Relaxed structures: amorphous Al34Ca34Si32 oxynitride with 31% N

A learned potential made each cell by melting and quenching, and DFT then relaxed it at 0 K.

A cell of the glass, with its volume free (Al15Ca14N17O39Si14), relaxed in r2SCAN+rVV10:
99
Lattice="10.7298 0 0 0 10.7298 0 0 0 10.7298" pbc="T T T"
N 10.62 4.85 0.122
O 4.981 9.061 0.057
N 2.222 2.43 0.153
Si 3.556 5.517 0.237
Al 0.101 0.548 0.795
O 9.206 10.604 0.824
Al 8.232 1.385 0.903
Al 1.205 3.784 0.937
O 7.816 5.699 0.966
N 10.036 2.317 1.108
Ca 1.338 7.204 1.101
Ca 8.736 8.528 1.13
O 2.357 5.116 1.235
N 6.549 0.356 1.336
Al 9.519 5.549 1.331
O 4.658 6.089 1.288
O 4.498 2.295 1.528
N 7.217 2.88 1.592
Al 5.683 9.488 1.614
Si 6.033 1.805 2.021
O 1.007 0.104 2.19
O 6.741 8.233 2.164
Al 7.452 4.497 2.309
O 10.098 6.963 2.313
Ca 2.621 1.445 2.544
Si 10.154 2.955 2.741
N 1.146 3.334 2.809
O 2.114 8.335 2.777
N 9.309 4.483 2.872
Al 4.553 5.728 2.992
O 4.417 9.813 2.972
O 6.175 5.152 3.322
Si 3.407 8.598 3.637
O 5.855 1.616 3.66
O 3.495 4.557 3.778
Al 10.116 5.913 3.79
O 4.34 7.287 3.827
Si 1.899 4.298 3.987
Ca 0.465 9.698 3.987
N 9.848 1.958 4.092
Ca 6.701 7.305 4.2
Al 4.967 0.262 4.25
O 1.049 5.643 4.335
O 3.536 1.064 4.749
O 8.879 6.421 4.942
Ca 5.447 3.566 5.097
O 8.449 8.962 5.105
O 2.903 9.198 5.093
O 7.666 3.532 5.313
Al 0.547 2.051 5.371
Si 8.76 2.382 5.362
O 1.839 3.374 5.396
O 5.779 9.847 5.361
O 0.137 8.005 5.489
O 1.091 0.438 5.725
Si 9.333 7.75 5.843
O 5.804 5.877 5.917
Al 7.477 10.157 5.908
Al 2.784 0.087 6.005
O 8.111 0.995 6
Ca 2.093 7.325 6.384
N 10.014 2.709 6.525
Ca 7.776 5.299 6.816
O 3.474 5.339 7.033
Si 5.239 9.374 7.027
Al 2.385 3.926 7.105
O 5.322 2.567 7.169
Si 4.921 6.215 7.249
N 4.496 7.895 7.322
N 8.792 7.376 7.394
N 4.105 10.646 7.402
O 0.841 4.722 7.621
N 6.913 9.614 7.595
N 2.619 2.237 7.829
Si 10.27 3.709 7.835
Si 4.238 1.636 7.964
Ca 9.232 1.073 8.126
O 1.252 8.485 8.214
Si 8.168 8.63 8.324
O 9.513 9.656 8.441
O 5.854 5.705 8.503
N 8.922 4.328 8.616
O 0.042 2.6 9.028
Ca 10.448 6.33 8.979
Ca 6.415 3.509 9.192
Si 0.262 9.325 9.214
Al 1.589 1.703 9.301
Ca 3.3 8.83 9.306
N 4.746 1.644 9.607
N 0.872 0.064 9.799
O 7.717 8.341 9.831
Ca 6.285 10.658 9.801
O 8.144 1.94 9.882
O 3.028 6.699 10.026
Al 9.53 3.361 10.223
O 4.265 4.174 10.321
O 10.631 8.217 10.383
Ca 6.182 6.954 10.586
Si 3.897 2.574 10.715

A cell of the glass, with its volume free (Al15Ca15N17O38Si13), relaxed in r2SCAN+rVV10:
98
Lattice="10.7339 0 0 0 10.7339 0 0 0 10.7339" pbc="T T T"
Si 0.087 1.439 0.09
Al 9.092 4.93 0.061
Al 10.13 9.328 0.417
O 3.889 9.194 0.491
Ca 7.083 2.194 0.633
O 10.641 5.391 0.688
O 3.091 6.445 0.67
O 0.555 8.038 0.861
O 3.412 2.736 1.104
O 8.396 3.928 1.317
O 6.669 10.726 1.405
N 0.383 2.086 1.639
O 5.949 5.73 1.565
Al 10.6 6.728 1.84
Ca 4.503 0.61 1.915
O 9.61 9.888 2.032
Al 2.065 2.506 2.171
Al 9.594 2.969 2.217
Ca 2.652 8.204 2.186
Ca 3.916 5.03 2.302
O 8.971 6.964 2.362
Al 8.101 10.7 2.371
O 5.793 2.096 2.931
N 8.516 1.685 3.026
Ca 7.613 5.39 2.997
Ca 0.09 0.381 3.424
O 9.989 4.276 3.404
N 0.949 6.545 3.382
N 1.94 3.802 3.526
O 4.027 9.832 3.525
N 2.423 1.234 3.643
O 4.093 7.07 3.746
Si 7.083 2.161 3.888
Si 0.708 4.93 3.885
O 7.665 9.752 3.85
Ca 9.206 8.029 4.196
Ca 5.73 8.612 4.289
Si 2.92 10.524 4.5
N 7.146 3.695 4.632
Si 1.902 2.522 4.7
N 1.623 9.376 4.766
O 4.668 4.903 4.865
O 7.349 6.836 5.016
Al 1.4 7.439 4.983
O 0.357 1.973 5.099
Si 4.117 6.429 5.226
O 7.165 1.169 5.254
Si 7.866 10.448 5.358
Ca 9.324 3.486 5.458
O 0.539 4.809 5.538
Si 5.824 4.003 5.596
O 3.675 0.426 5.842
N 9.509 10.443 5.774
N 2.58 6.361 5.997
N 10.685 7.6 6.103
N 2.565 2.897 6.221
Al 0.302 9.356 6.234
O 6.865 9.485 6.197
O 5.211 2.718 6.39
Al 10.591 1.05 6.534
Si 7.46 6.204 6.502
N 4.821 7.343 6.536
Si 3.81 1.841 6.715
Al 2.057 4.628 6.734
O 8.835 5.353 6.692
O 6.35 5.011 6.818
Al 10.385 6.12 7.144
Al 5.988 8.53 7.4
O 0.847 10.605 7.377
O 9.728 2.244 7.455
Si 3.426 6.798 7.553
O 7.393 7.325 7.748
O 0.694 4.718 7.952
O 3.341 5.162 8.035
N 3.908 1.405 8.351
Ca 7.171 3.492 8.361
Si 5.385 0.597 8.649
Al 10.517 3.329 8.641
N 5.384 9.686 8.611
Ca 8.616 0.263 8.819
O 10.043 6.743 8.758
N 2.84 7.786 8.752
Ca 2.467 10.158 9.01
N 6.656 1.454 9.206
Al 8.559 7.454 9.229
O 9.1 3.977 9.366
O 0.831 2.378 9.667
Ca 3.7 3.439 9.689
Ca 1.23 6.399 9.902
O 5.484 7.069 10.03
N 8.69 9.043 10.026
O 5.859 4.323 10.05
O 7.821 6.141 10.343
Al 3.828 7.656 10.317
O 9.207 1.397 10.643
O 0.606 10.613 10.587
Si 6.207 5.772 10.708
Ca 6.38 9.159 10.679

A cell of the glass, with its volume free (Al14Ca15N18O39Si15), relaxed in r2SCAN+rVV10:
101
Lattice="11.0206 0 0 0 11.0206 0 0 0 11.0206" pbc="T T T"
O 7.076 0.858 0.039
Ca 3.983 8.372 0.145
Al 6.662 10.197 0.092
Si 1.113 6.879 0.256
N 0.16 10.651 0.277
O 4.401 1.319 0.42
O 9.326 3.153 0.476
Si 8.404 4.544 0.604
O 6.835 4.164 0.673
N 10.822 7.654 1.035
N 2.289 6.053 1.119
N 1.976 1.061 1.52
Ca 8.057 7.723 1.503
O 6.2 9.188 1.527
Si 3.648 0.921 1.791
Al 9.994 3.233 2.144
O 0.72 3.877 2.054
O 9.065 4.9 2.123
Al 0.489 10.834 2.082
Ca 5.292 4.65 2.19
O 10.517 1.269 2.378
O 4.151 10.553 2.43
Si 1.699 5.387 2.55
Al 10.884 7.791 2.865
Al 1.951 2.798 3.036
Al 5.825 10.053 3.025
O 3.681 2.032 3.054
O 6.736 5.976 3.065
N 2.88 4.446 3.267
N 0.572 9.483 3.33
O 9.228 7.391 3.393
O 7.053 0.149 3.454
O 6.075 2.748 3.529
O 0.791 6.356 3.499
Al 8.41 5.835 3.587
N 9.148 2.641 3.76
Si 10.415 1.435 4.051
Al 7.451 1.699 4.064
N 0.913 2.203 4.447
Si 4.745 2.312 4.423
O 5.186 9.125 4.399
Ca 3.168 10.208 4.598
N 10.022 0.12 4.953
Si 0.111 9.844 4.995
O 4.702 0.834 5.07
Al 3.152 4.703 5.058
N 8.531 5.081 5.247
Si 8.821 3.434 5.276
Ca 6.126 5.281 5.344
O 3.901 6.265 5.474
N 4.434 3.485 5.553
O 6.728 7.388 5.642
O 10.54 8.544 5.836
Si 5.746 8.628 5.844
N 7.694 2.293 5.929
Si 0.827 3.062 5.944
O 1.461 10.211 5.852
Ca 0.353 6.235 6.002
N 1.728 4.423 6.113
O 10.212 3.226 6.21
Ca 8.67 7.51 6.554
O 6.498 9.835 6.736
Ca 5.945 1.004 6.879
Si 3.552 6.979 6.915
Ca 9.163 0.55 6.997
O 2.003 7.307 7.071
N 4.595 8.304 7.109
O 1.25 2.223 7.368
Ca 3.362 3.238 7.633
O 9.835 5.922 7.803
Ca 1.044 9.16 7.807
Ca 8.726 4.077 7.986
O 3.907 5.761 8.04
Al 5.895 9.008 8.319
O 0.082 0.085 8.382
Si 0.307 1.634 8.567
O 4.689 1.56 8.654
O 9.858 2.297 8.73
O 6.335 4.895 8.748
N 7.381 7.925 8.71
O 8.337 10.501 8.705
Si 4.809 5.332 9.313
N 10.13 8.352 9.266
Si 8.567 9.025 9.327
Al 10.042 6.485 9.443
Al 7.053 6.381 9.601
Al 4.301 0.329 9.835
N 5.321 9.838 9.852
O 1.153 1.952 9.998
O 4.007 4.114 9.996
O 0.521 5.795 10.146
O 2.65 10.816 10.077
O 5.316 6.565 10.286
Ca 5.947 2.613 10.4
O 1.737 8.185 10.434
N 8.569 5.789 10.459
Ca 9.182 0.881 10.579
Ca 1.807 4.078 10.816
Al 0.025 8.949 10.753
Si 1.502 0.571 10.909
O 8.252 9.342 10.944

A cell of the glass, with its volume free (Al15Ca15N17O38Si13), relaxed in r2SCAN+rVV10:
98
Lattice="10.9374 0 0 0 10.9374 0 0 0 10.9374" pbc="T T T"
Ca 4.213 8.285 0.01
N 6.43 9.146 0.047
O 0.671 2.578 0.127
Al 2.331 3.251 0.27
Al 0.334 0.878 0.444
O 6.207 1.02 0.366
Ca 7.935 4.227 0.433
O 3.424 1.972 0.722
Al 7.768 8.132 0.83
Al 3.162 0.231 0.927
O 9.557 0.831 0.885
Ca 0.714 8.799 0.992
O 9.276 9.257 1.041
Si 6.052 10.455 0.989
O 2.463 7.36 1.141
Al 0.033 3.982 1.199
N 1.78 4.54 1.415
O 10.546 6.729 1.5
N 1.471 0.085 1.74
N 4.565 10.335 1.851
Si 9.061 10.621 1.904
Si 2.385 6.01 2.073
O 7.395 10.561 2.104
N 9.749 3.479 2.447
O 7.585 7.679 2.527
O 3.848 5.657 2.674
Ca 6.823 1.616 2.878
Ca 3.264 3.354 3.076
Al 10.737 7 3.208
O 5.379 3.129 3.331
O 10.869 8.74 3.282
Si 1.636 0.563 3.391
O 1.425 6.318 3.44
N 9.58 0.207 3.453
Al 10.238 2.065 3.544
Si 4.367 10.52 3.548
O 1.076 2.115 3.558
N 7.447 4.819 3.612
O 3.261 0.842 3.72
Al 9.207 4.46 3.92
Al 7.668 6.589 3.893
O 5.746 0.079 4.225
Ca 7.404 9.461 4.2
Ca 4.421 7.087 4.273
O 3.79 9.247 4.315
Si 6.41 3.775 4.404
Si 10.52 9.93 4.383
N 9.611 6.259 4.492
N 1.026 10.719 4.764
N 7.203 2.423 5.094
O 9.788 3.024 5.082
N 6.611 7.466 5.083
O 2.95 3.89 5.251
O 5.552 4.555 5.591
Ca 1.409 5.532 5.618
N 9.6 9.166 5.606
O 3.005 7.137 6.02
Si 8.542 2.445 6.115
Al 9.583 7.342 6.089
Ca 2.336 9.343 6.085
Ca 2.06 1.839 6.201
Si 4.213 3.863 6.286
Ca 5.906 0.821 6.392
O 8.902 0.902 6.599
Si 6.757 7.961 6.675
O 6.99 9.635 6.662
O 4.33 2.335 6.785
O 0.177 6.958 6.994
Al 8.758 10.112 6.953
N 8.175 7.191 7.351
N 8.416 3.466 7.476
Al 3.811 6.714 7.481
O 2.547 0.238 7.581
N 4.082 4.896 7.608
O 5.423 7.49 7.61
O 1.391 3.943 7.668
Ca 6.699 5.273 7.706
O 1.575 8.835 8.297
Si 0.975 7.341 8.394
O 6.714 1.388 8.473
Si 2.617 4.686 8.483
O 8.964 9.557 8.615
N 2.337 6.376 8.735
Si 7.587 2.74 8.774
Ca 10.49 3.289 8.94
Al 8.77 7.833 8.984
Al 1.953 10.414 9.016
O 6.553 3.82 9.497
O 10.677 7.348 9.517
Ca 4.855 2.138 9.673
O 3.03 3.715 9.715
O 0.563 0.015 9.918
O 8.673 2.406 9.937
Ca 8.089 0.152 9.994
O 3.157 10.233 10.344
N 8.247 6.885 10.501
O 10.12 4.684 10.714
Al 9.949 6.402 10.864

A cell of the glass, with its volume free (Al15Ca14N17O39Si14), relaxed in r2SCAN+rVV10:
99
Lattice="10.9393 0 0 0 10.9393 0 0 0 10.9393" pbc="T T T"
O 4.445 6.164 0.101
O 5.711 8.399 0.089
Si 6.684 9.717 0.079
O 5.786 0.197 0.343
O 8.015 1.661 0.32
O 0.795 6.408 0.306
N 9.041 6.586 0.338
Ca 3.468 0.177 0.479
O 10.379 3.541 0.549
Si 7.695 5.62 0.456
O 5.187 3.502 1.234
Si 5.292 7.16 1.222
O 10.607 1.031 1.264
Al 8.986 2.772 1.272
O 7.777 9.658 1.275
Ca 1.299 2.68 1.441
O 8.203 4.399 1.622
Ca 2.542 6.197 1.565
N 6.686 6.362 1.682
Ca 10.434 5.309 1.859
Ca 9.41 8.432 2.153
O 3.367 1.906 2.253
Ca 7.049 0.542 2.366
N 4.235 7.561 2.381
Si 4.617 2.945 2.617
N 2.971 10.068 2.559
O 1.383 4.604 2.709
Si 10.341 1.001 2.861
Al 7.568 5.442 2.969
N 8.994 2.115 3.065
O 1.681 7.629 3.212
Si 3.108 8.522 3.154
Al 2.613 0.653 3.321
O 9.935 10.43 3.272
O 0.913 1.295 3.521
O 3.921 4.158 3.492
O 9.052 6.339 3.471
N 5.723 2.131 3.708
Al 2.28 4.402 4.146
O 7.151 4.377 4.23
Al 7.629 2.693 4.292
O 7.628 10.716 4.485
O 3.393 1.032 4.844
O 3.476 8.319 4.839
O 9.417 8.466 4.834
Al 9.313 10.185 4.891
Si 9.022 6.908 5.045
Si 4.786 1.862 5.181
Ca 5.195 5.108 5.242
O 1.448 3.379 5.32
O 7.376 6.821 5.362
Ca 1.368 7.301 5.361
O 2.764 5.465 5.565
O 5.781 9.283 5.653
Si 6.656 10.61 5.79
O 8.349 2.429 5.884
O 10.518 10.886 5.994
Ca 1.594 1.321 6.096
N 10.086 6.164 6.101
N 5.783 0.987 6.227
Ca 10.176 3.811 6.187
Si 4.404 8.561 6.15
N 4.365 3.139 6.282
Al 2.683 3.949 6.596
O 5.193 7.158 6.784
Si 6.82 6.733 6.929
O 7.875 10.539 6.935
O 6.637 5.141 7.253
Al 8.159 1.532 7.386
N 3.473 9.08 7.4
Si 10.57 0.055 7.653
Al 5.195 2.055 7.655
Al 9.441 6.318 7.847
N 7.918 7.514 7.92
N 1.841 3.299 8.029
O 1.256 10.845 7.991
N 9.802 1.413 8.238
Al 8.195 9.287 8.242
O 9.134 4.565 8.258
O 9.959 9.625 8.331
Al 3.077 10.54 8.395
N 6.865 2.307 8.538
N 3.847 1.231 8.598
Al 7.386 4.19 8.587
O 10.654 6.933 8.957
Ca 1.05 8.776 9.128
Si 2.928 2.606 9.165
Ca 4.393 7.849 9.22
Ca 10.861 3.238 9.368
O 4.124 3.704 9.544
N 7.389 10.237 9.577
O 2.97 9.58 9.907
Al 6.88 1.135 10.023
N 6.844 4.888 10.163
O 2.068 2.1 10.458
Si 10.43 7.121 10.591
Ca 9.604 10.808 10.62
Al 5.142 4.497 10.714
O 10.562 8.742 10.934

A cell of the glass, with its volume free (Al14Ca15N18O37Si14), relaxed in r2SCAN+rVV10:
98
Lattice="10.7601 0 0 0 10.7601 0 0 0 10.7601" pbc="T T T"
O 5.153 8.708 0.157
O 1.661 2.954 0.379
O 8.014 3.045 0.576
N 8.222 9.858 0.678
Ca 3.551 10.283 0.701
Si 2.933 3.842 0.844
Si 7.913 4.624 0.987
Al 6.545 9.316 1.049
O 2.627 5.441 1.055
Ca 4.586 6.687 1.114
O 6.234 4.786 1.205
O 0.324 6.726 1.382
Ca 10.556 10.214 1.47
O 5.615 10.696 1.81
Ca 7.714 1.061 1.934
O 3.926 3.118 1.933
O 1.908 10.583 1.993
O 6.619 7.866 2.129
Si 1.619 6.159 2.185
Ca 9.002 7.478 2.223
O 9.88 1.588 2.299
N 8.249 4.981 2.604
O 2.603 7.387 2.613
Al 6.469 4.56 3.073
O 1.61 4.926 3.223
Al 4.41 2.554 3.541
Al 5.279 10.377 3.541
Al 2.146 0.303 3.607
O 5.577 5.994 3.609
Si 5.983 7.593 3.635
N 9.622 9.357 3.679
O 3.946 0.827 3.833
Si 10.276 2.063 3.794
N 6.228 2.878 3.892
Si 9.327 5.033 3.851
N 4.727 8.671 3.938
O 10.284 3.732 4.021
O 10.133 6.41 3.997
Al 2.976 8.108 4.186
N 1.142 1.805 4.262
N 6.975 10.645 4.272
Al 1.667 3.673 4.432
N 7.341 7.837 4.684
Si 8.24 9.481 4.672
N 1.941 9.599 4.718
O 3.477 3.372 4.786
Al 0.231 9.027 4.807
Al 7.272 1.615 4.888
O 9.067 1.7 4.878
O 8.33 5.108 5.199
N 2.528 6.917 5.529
Si 7.665 6.532 5.695
Ca 10.706 6.073 6.137
N 1.521 4.317 6.217
Si 2.76 5.476 6.233
Ca 2.386 1.494 6.263
N 8.613 9.708 6.332
O 6.321 5.873 6.389
O 0.07 8.271 6.419
Ca 5.316 3.543 6.451
O 6.784 1.588 6.621
Ca 6.204 9.777 6.744
O 8.623 7.023 6.914
Ca 9.777 0.876 7.029
Ca 2.511 8.858 7.026
O 4.097 10.672 7.124
Si 9.393 8.54 7.29
N 3.975 5.318 7.405
O 4.834 8.023 7.384
Si 5.221 6.45 7.474
O 1.149 10.655 7.577
O 3.798 2.427 7.779
Al 0.748 4.048 7.913
O 9.939 4.74 7.94
Si 7.101 1.729 8.285
Si 4.197 0.936 8.358
N 1.004 2.346 8.517
O 6.801 3.333 8.49
Ca 7.952 5.269 8.551
N 8.429 0.952 8.884
O 1.532 5.355 8.868
O 6.039 6.431 8.898
N 9.586 8.618 8.922
O 6.715 9.211 8.869
Si 1.29 0.664 8.999
O 5.684 1.092 9.034
Al 3.244 5.519 9.19
Al 5.361 8.108 9.271
N 2.979 0.754 9.545
Al 2.613 2.685 9.451
Al 8.302 9.854 9.561
O 3.698 7.145 9.658
Ca 10.598 6.617 9.901
N 3.766 3.976 10.1
O 0.337 0.285 10.216
Ca 10.112 2.295 10.536
Ca 5.751 3.016 10.557
O 8.63 5.612 10.706
